Relaxed structures: amorphous Zr63Hf32La5 oxide

A learned potential made each cell by melting and quenching, and DFT then relaxed it at 0 K.

A cell of the glass, with its volume free (Hf11La2O67Zr21), relaxed in r2SCAN+rVV10:
101
Lattice="10.8905 0 0 0 10.8905 0 0 0 10.8905" pbc="T T T"
O 2.955 8.295 0.191
La 9.904 2.981 0.442
O 6.841 2.96 0.593
Hf 2.346 1.605 0.682
O 3.62 3.551 0.699
O 5.554 7.754 0.687
O 0.41 1.016 0.969
Hf 4.568 9.625 0.98
O 6.561 10.12 1.057
O 8.541 6.7 1.186
O 5.987 5.331 1.31
O 2.232 5.608 1.359
O 0.184 8.079 1.407
O 2.839 10.734 1.439
Zr 2.041 7.563 1.836
Zr 10.795 10.224 1.893
O 8.839 10.418 1.91
O 2.027 2.525 2.485
Zr 6.85 3.649 2.465
O 4.96 0.063 2.571
O 8.867 3.229 2.585
Zr 5.605 6.965 2.579
Zr 3.249 4.186 2.652
O 3.904 8.409 2.702
O 10.207 5.722 3.113
Hf 6.925 10.466 3.058
O 7.053 8.347 3.179
O 7.002 1.635 3.327
O 4.952 3.358 3.307
Hf 8.76 7.09 3.278
O 1.418 9.728 3.28
O 7.083 5.677 3.413
O 4.048 5.915 3.401
O 10.692 1.162 3.786
O 1.576 7.019 3.845
Zr 3.447 10.315 3.754
O 9.939 8.602 3.899
Zr 8.854 2.058 4.314
O 1.869 4.332 4.345
Zr 1.285 2.27 4.505
O 8.337 0.008 4.597
O 3.011 1.175 4.631
Hf 0.18 5.494 4.775
O 5.419 10.129 4.786
O 7.382 3.486 5.027
Zr 3.301 6.953 5.017
Hf 0.678 8.852 4.998
O 10.368 3.538 5.094
O 5.394 7.214 5.243
O 8.656 6.393 5.308
O 2.846 8.908 5.294
La 5.305 2.053 5.36
Hf 6.738 5.332 5.402
O 0.563 7.152 6.046
O 5.027 4.442 6.122
Zr 5.743 8.975 6.428
O 10.706 9.958 6.48
Hf 8.66 10.425 6.483
O 9.012 1.733 6.631
O 1.144 2.159 6.626
O 2.885 6.116 6.735
O 7.792 8.591 6.782
O 6.671 0.202 6.992
O 10.199 5.385 7.075
Zr 10.437 3.369 7.231
O 3.938 1.681 7.264
O 6.935 5.821 7.32
Hf 8.696 6.773 7.464
O 4.303 9.836 7.508
Zr 4.696 5.499 7.851
Zr 1.081 6.467 7.968
O 5.112 7.529 8.046
O 1.278 4.253 8.152
Zr 2.383 2.324 8.303
O 1.718 8.546 8.272
O 10.214 7.826 8.454
O 9.142 10.685 8.464
Hf 5.08 0.514 8.579
Zr 8.046 1.65 8.635
O 6.174 2.487 8.611
Zr 0.212 9.973 8.637
O 9.363 3.202 8.898
O 3.669 3.955 8.923
O 1.443 0.586 9.007
Zr 3.561 8.434 9.043
O 3.006 6.373 9.166
O 8.584 6.04 9.452
O 6.79 0.217 9.566
O 5.763 5.192 9.611
O 4.468 10.008 9.948
O 3.882 1.612 9.982
O 0.532 6.067 10.061
O 7.954 8.345 10.133
Zr 5.289 3.321 10.287
Zr 2.24 4.839 10.313
O 1.334 3.009 10.367
O 8.849 1.293 10.517
Zr 9.883 7.424 10.564
O 10.307 9.595 10.566
Zr 6.956 6.516 10.657
Hf 8.157 10.261 10.749

A cell of the glass, with its volume free (Hf10La2O65Zr21), relaxed in r2SCAN+rVV10:
98
Lattice="10.873 0 0 0 10.873 0 0 0 10.873" pbc="T T T"
O 7.849 10.821 0.039
O 0.554 4.707 0.059
O 5.099 10.492 0.125
O 6.725 2.162 0.207
O 7.764 5.152 0.345
Hf 3.87 1.22 0.382
O 7.088 7.945 0.402
O 2.241 10.842 0.466
Zr 6.026 3.988 0.624
O 10.662 0.937 0.759
Zr 2.272 4.045 0.86
Zr 8.678 1.561 0.996
O 4.248 3.106 1.029
Zr 9.635 4.737 0.981
O 4.43 7.819 1.193
O 9.624 9.058 1.302
O 1.344 7.459 1.708
Zr 1.233 0.684 2.222
O 9.068 3.261 2.227
O 3.144 5.191 2.224
O 1.483 2.783 2.259
O 6.149 5.367 2.254
Zr 6.372 7.761 2.294
O 9.784 6.096 2.374
Hf 3.052 7.125 2.533
O 3.369 0.862 2.601
Hf 10.55 7.918 2.599
O 8.716 0.775 2.889
O 5.99 9.599 2.987
O 0.633 9.808 3.038
O 8.136 8.252 3.417
O 3.165 8.995 3.68
O 4.873 7.02 3.825
Zr 7.697 10.418 4.028
Zr 4.397 10.632 3.96
Hf 5.757 5.143 4.151
O 6.085 0.932 4.267
O 0.778 1.151 4.323
La 9.576 2.72 4.43
La 2.586 2.857 4.644
O 2.352 6.462 4.562
O 4.832 3.438 4.655
O 7.359 3.945 4.697
O 10.78 7.577 4.673
O 9.512 9.788 4.978
O 0.566 4.052 5.066
Zr 0.627 10.109 5.064
O 7.079 6.425 5.156
Zr 8.786 7.733 5.367
Zr 3.54 7.93 5.419
O 3.477 0.764 5.499
O 8.189 0.948 5.614
Zr 6.417 2.286 5.752
Zr 0.893 5.835 5.833
O 4.871 9.421 5.784
O 7.43 9.254 6.017
O 9.5 5.909 6.177
O 1.975 9.006 6.232
Hf 7.571 5.061 6.638
O 8.32 3.158 6.729
O 4.622 7.031 6.852
O 10.857 10.709 6.935
O 5.696 4.419 7.011
O 2.601 5.041 7.009
Hf 8.853 10.47 7.113
O 5.877 1.171 7.315
O 2.824 2.483 7.345
O 9.678 8.41 7.322
Zr 5.994 8.589 7.361
Hf 3.796 0.759 7.56
O 7.413 6.946 7.724
O 0.872 6.964 7.67
O 10.837 4.55 7.943
Zr 1.062 8.989 8.108
Zr 4.321 5.457 8.168
Zr 9.859 6.44 8.201
O 8.372 1.126 8.495
Zr 9.32 3 8.535
Zr 1.733 3.68 8.525
O 4.88 9.903 8.521
O 2.193 10.795 8.496
O 0.265 2.112 8.616
O 8.367 4.92 8.618
O 7.458 9.618 8.621
O 5.264 7.363 9.241
Hf 6.441 0.505 9.419
O 4.591 1.526 9.389
O 2.473 8.368 9.446
O 10.604 9.879 9.499
O 3.027 4.785 9.647
O 5.673 4.906 9.778
Zr 7.135 6.437 9.792
Hf 0.904 0.705 9.893
O 9.205 7.13 9.955
Hf 4.196 8.772 10.242
O 2.195 2.331 10.347
O 9.242 3.002 10.52
Zr 8.875 9.147 10.462

A cell of the glass, with its volume free (Hf11La2O67Zr21), relaxed in r2SCAN+rVV10:
101
Lattice="10.8673 0 0 0 10.8673 0 0 0 10.8673" pbc="T T T"
O 2.041 0.046 0.026
Zr 8.843 7.13 0.178
O 9.679 9.154 0.157
O 10.253 0.802 0.457
O 8.211 2.705 0.485
Zr 5.537 7.541 0.465
O 7.214 8.836 0.545
O 7.075 6.189 0.602
O 4.452 0.966 0.654
Hf 2.31 5.693 0.732
O 4.093 9.108 0.725
O 6.003 3.231 1.397
Zr 2.094 9.234 1.429
O 3.523 4.167 1.534
O 10.113 6.604 1.529
Zr 8.641 10.592 1.497
O 1.864 2.125 1.612
Zr 10.665 2.516 1.707
O 6.809 0.782 1.787
O 2.41 7.3 1.918
O 1.082 4.606 2.019
Zr 5.358 4.935 2.233
O 5.152 6.949 2.386
O 9.44 3.917 2.461
Hf 7.681 2.752 2.553
O 9.19 1.337 2.686
O 0.609 9.828 2.747
Zr 4.955 0.706 2.79
O 3.133 10.366 2.801
Hf 2.507 3.459 3.174
O 8.579 9.463 3.231
Zr 10.59 5.59 3.313
O 7.017 4.592 3.419
O 5.64 9.935 3.722
O 0.695 2.286 3.783
O 3.455 1.81 3.894
O 6.076 2.095 3.883
O 4.264 4.41 3.934
O 9.068 6.918 3.894
La 3.939 8.225 3.955
Zr 1.709 0.356 4.137
Zr 10.328 8.663 4.129
O 0.774 7.182 4.186
O 1.565 4.558 4.682
Hf 7.806 5.757 4.893
Zr 7.218 9.388 4.889
O 9.673 4.542 4.968
O 6.582 7.44 5.061
O 0.171 10.272 5.238
Zr 5.178 3.229 5.415
O 2.908 10.104 5.37
O 7.946 0.243 5.64
Hf 0.155 3.115 5.671
O 3.636 6.922 5.706
O 6.227 4.943 6.023
O 9.139 8.688 6.009
O 1.661 1.514 6.078
Zr 2.332 5.554 6.315
O 9.728 1.893 6.381
O 6.943 2.678 6.383
O 4.715 1.411 6.501
O 6.032 9.625 6.659
Zr 9.787 10.84 6.775
O 3.765 4.159 6.933
O 8.4 5.923 6.882
Hf 3.039 0.452 6.97
Zr 6.635 0.793 7.152
O 0.697 6.693 7.243
La 5.529 7.279 7.232
O 0.959 4.086 7.295
Hf 9.544 7.41 7.639
Zr 7.468 4.155 7.693
O 8.205 10.645 8.09
O 3.264 6.445 8.174
O 2.977 9.444 8.174
O 10.844 9.016 8.261
O 9.331 3.731 8.495
Hf 1.765 7.779 8.613
O 10.556 0.797 8.654
O 6.056 5.217 8.657
O 7.991 7.96 8.784
O 3.052 1.077 8.927
O 7.239 2.322 8.851
Zr 4.138 4.653 8.985
Zr 0.262 4.616 9.13
O 5.653 0.211 9.174
O 9.74 6.234 9.397
O 5.338 8.533 9.432
Hf 7.158 9.618 9.498
Hf 9.203 2.034 9.7
O 4.709 2.968 9.901
O 2.313 4.002 9.92
Hf 3.925 10.185 9.858
O 1.309 6.24 9.967
Zr 0.205 10.258 10.013
O 1.54 8.651 10.397
O 7.915 0.381 10.467
O 10.772 3.184 10.539
Zr 6.287 1.852 10.718
Zr 2.887 2.141 10.706
O 4.207 6 10.747

A cell of the glass, with its volume free (Hf11La2O67Zr21), relaxed in r2SCAN+rVV10:
101
Lattice="10.8459 0 0 0 10.8459 0 0 0 10.8459" pbc="T T T"
O 6.874 0.931 0.07
O 8.193 4.833 0.051
O 3.161 3.62 0.242
Zr 3.837 7.78 0.185
O 7.526 9.224 0.184
Zr 7.469 2.996 0.292
O 0.46 1.842 0.414
O 4.809 9.537 0.775
O 3.19 1.111 1.032
Hf 9.482 6.099 1.034
Hf 8.48 10.751 1.004
Zr 0.638 8.595 1.424
O 8.773 1.911 1.504
Hf 4.63 2.591 1.51
Zr 2.475 5.149 1.552
O 0.887 6.444 1.559
O 4.01 6.434 1.682
O 7.749 6.807 1.739
O 2.522 8.89 1.887
O 10.433 10.221 2.016
Zr 10.597 2.657 2.121
O 6.505 3.311 2.139
O 1.543 3.432 2.318
Zr 3.784 10.507 2.349
O 9.95 4.682 2.394
O 5.301 0.967 2.58
O 10.028 7.616 2.778
O 4.006 3.858 2.894
O 8.035 10.178 2.906
La 5.831 5.645 2.951
Hf 7.886 8.095 3.261
O 5.87 8.243 3.345
O 2.212 5.487 3.629
O 2.706 1.344 3.711
O 10.626 1.499 3.812
Hf 0.288 5.969 3.844
Hf 9.759 10.469 4.049
La 6.633 1.859 4.281
Zr 2.354 3.384 4.25
O 7.575 6.465 4.348
O 3.513 9.805 4.287
O 8.584 3.308 4.759
O 0.42 4.088 4.788
O 6.354 4.3 4.892
O 8.904 8.869 5.038
Hf 5.042 8.654 5.123
O 4.525 6.513 5.154
O 1.225 7.351 5.163
Zr 2.214 0.225 5.274
O 0.495 9.965 5.261
O 6.077 10.432 5.277
O 8.599 0.695 5.365
O 9.868 6.365 5.442
Zr 8.254 5.11 5.617
Zr 10.058 2.371 5.681
O 4.734 2.427 5.808
O 1.49 2.184 5.953
O 2.985 4.459 5.997
Zr 5.05 4.501 6.332
Zr 2.794 6.716 6.263
Hf 10.465 8.113 6.354
O 6.481 8.18 6.498
O 3.599 8.513 6.679
Hf 7.459 10.037 6.683
O 3.253 0.257 6.987
O 9.84 4.108 7.124
O 7.214 5.464 7.332
O 10.173 1.32 7.358
Zr 1.41 3.728 7.402
O 9.295 9.438 7.51
Zr 4.746 1.655 7.691
O 1.597 5.705 7.74
O 4.403 5.929 7.784
O 1.274 8.375 7.762
O 6.436 0.586 7.884
O 5.495 3.56 8.091
O 9.992 7.02 8.117
Zr 6.108 7.168 8.366
Zr 2.757 9.674 8.432
O 3.115 2.994 8.501
O 6.987 9.152 8.627
Zr 8.932 5.011 8.861
O 0.776 2.989 9.117
O 1.442 0.29 9.169
O 4.503 8.663 9.176
Zr 10.225 1.464 9.264
Zr 0.94 6.88 9.325
Zr 8.878 8.642 9.349
O 4.117 0.558 9.432
O 8.714 2.867 9.417
O 7.844 6.837 9.371
Hf 4.297 4.63 9.549
Zr 5.877 10.272 9.981
O 10.509 5.405 10.085
O 5.271 6.328 10.147
O 9.543 10.568 10.113
Hf 2.279 1.824 10.169
O 2.654 5.967 10.261
O 1.988 8.491 10.274
O 5.519 3.346 10.628
O 10.246 7.87 10.759

A cell of the glass, with its volume free (Hf11La2O67Zr21), relaxed in r2SCAN+rVV10:
101
Lattice="10.6919 0 0 0 10.6919 0 0 0 10.6919" pbc="T T T"
La 5.474 8.079 0.027
Zr 9.147 2.941 0.099
Hf 9.45 9.126 0.067
O 4.962 3.33 0.309
Hf 1.993 5.909 0.267
O 5.957 5.598 0.403
Hf 6.953 0.517 0.59
O 1.547 7.925 0.674
O 9.078 7.115 0.818
O 2.835 1.43 1.087
O 2.663 4.238 1.085
O 0.076 3.016 1.231
O 7.706 9.452 1.159
O 8.757 1.32 1.369
Hf 7.618 5.771 1.619
O 3.743 6.651 1.55
O 5.344 10.071 1.618
O 0.576 5.795 1.843
O 8.377 3.844 1.92
Zr 4.505 4.589 1.929
O 10.279 9.373 1.924
O 6.207 1.664 2.093
La 0.6 0.873 2.347
Zr 2.771 8.415 2.311
Hf 4.21 0.955 2.48
O 6.554 7.442 2.472
Zr 10.271 7.505 2.598
O 2.641 10.338 2.817
Zr 10.436 4.275 2.91
O 6.202 5.027 3.043
O 4.157 2.873 3.239
O 8.93 5.96 3.208
Zr 7.785 2.149 3.334
Zr 6.715 9.355 3.279
O 1.423 7.719 3.539
O 1.337 3.322 3.565
O 4.361 8.357 3.602
O 3.685 5.345 3.816
O 8.015 0.159 3.93
O 9.562 2.722 4.148
Zr 5.311 6.602 4.113
O 8.733 8.338 4.128
O 5.101 0.106 4.226
O 0.241 0.16 4.606
Zr 2.778 3.802 4.789
O 0.154 5.719 4.76
O 6.637 2.658 4.922
O 2.851 1.749 5.126
O 6.275 8.603 5.178
Hf 9.021 6.497 5.277
O 8.377 4.544 5.539
O 2.233 9.159 5.511
Hf 9.311 10.001 5.508
Zr 4.918 1.636 5.605
Zr 1.461 7.197 5.648
Zr 4.296 9.077 5.629
O 6.579 6.266 5.669
O 3.865 7.021 5.824
O 10.366 8.035 5.913
Hf 1.675 0.324 6.087
O 4.545 3.638 6.062
Zr 9.483 3.035 6.315
Hf 6.465 4.316 6.272
O 8.63 1.252 6.374
O 2.192 5.111 6.542
O 3.775 0.1 6.569
O 0.772 2.55 6.663
O 7.963 9.652 7.116
O 10.61 10.502 7.101
O 5.928 0.884 7.177
O 8.507 6.733 7.248
Zr 6.939 8.024 7.399
O 10.016 4.762 7.568
O 1.941 7.529 7.667
O 4.934 8.543 7.695
O 7.235 3.257 7.759
Zr 3.615 6.214 7.822
Zr 1.111 4.082 8.096
O 5.56 5.342 8.076
Hf 7.651 1.023 8.171
O 2.072 10.568 8.262
Zr 4.363 0.046 8.566
O 9.497 2.303 8.741
Hf 0.17 0.732 8.846
O 4.204 1.961 8.93
O 2.857 4.646 9.121
Zr 9.334 6.298 9.068
O 1.303 2.4 9.329
O 10.385 8.006 9.293
O 7.45 7.664 9.356
Zr 1.871 8.738 9.404
O 6.203 10.477 9.526
Zr 6.256 4.066 9.605
O 8.877 10.687 9.555
O 3.318 7.053 9.663
O 0.414 5.34 9.755
O 7.215 2.203 10.048
O 3.626 9.565 10.114
O 8.206 4.778 10.165
Zr 3.033 2.755 10.352
O 0.568 10.249 10.407
